FrCs2I2Br (Cm)

FrCs2I2Br was derived from FrRb2Br3 (P-3m1; itself a constructed crystal) by replacing 66.7% of the Br by I in an ordered pattern, then replacing Rb by Cs.

Structure relaxed by r2SCAN in our DFT code. Also run on that structure: the hybrid HSE06 (our DFT code). Relaxed separately: PBEsol (our DFT code).

Computing times, on virtual CPUs of a shared AMD EPYC server
Method | k-points | One run
r2SCAN (our DFT code) | 5×3×5 | 2.9 min on 2 CPUs
PBEsol (our DFT code) | 5×3×5 | 3.2 min on 2 CPUs
r2SCAN+SOC (our DFT code) | 5×3×5 | 3.7 min on 6 CPUs
mTASK (VASP) | 5×3×5 | not given
r2SCAN0 (VASP) | 3×2×3 | not given
HSE06 (our DFT code) | 3×2×3 | 2.6 min on 4 CPUs
One run is the wall time to compute the 12-atom cell from scratch, at fixed geometry with those k-points, plus any analysis of its bands, orbitals and charges, which differs between methods.

Spin-orbit coupling is left out of the properties listed below, though the crystal holds I. The formation energy's elemental references include the Br2 molecule and the I2 molecule.

Property | Method and value
Band gap (eV) | r2SCAN gives 4.31, HSE06 gives 4.74, PBEsol gives 3.76
Formation energy (eV/atom) | r2SCAN gives −1.940, PBEsol gives −1.736
Volume per atom (Å³) | r2SCAN gives 56.59, PBEsol gives 53.47
Bulk modulus (GPa) | PBEsol gives 10
Harmonic-mean electron mass (m_e) | r2SCAN gives 0.361, PBEsol gives 0.335
Long-wavelength refractive index | r2SCAN gives 1.61, PBEsol gives 1.69

In r2SCAN the gap is direct; the valence edge is mainly I p. mTASK in the program VASP disagrees on the band gap, giving 7.68 eV.

At 0 K, r2SCAN finds a vibration that is very soft or unstable.

The crystal is monoclinic (Cm). Its primitive cell in extended XYZ format, in Å:
12
Lattice="-5.4278 0 0 0 9.4018 0.0002 2.7139 -4.7013 -13.3073" pbc="T T T"
I -2.714 4.72 -6.626
I -2.714 7.882 -2.14
I 0 3.086 -2.435
I -2.714 1.55 -11.05
Br 0 -0.028 -6.759
Br 0 -3.109 -10.909
Cs -2.714 -1.569 -8.84
Cs 0 3.135 -8.836
Cs 0 6.415 -4.468
Cs -2.714 1.411 -4.667
Fr -2.714 -4.538 -13.108
Fr -2.714 4.548 -0.004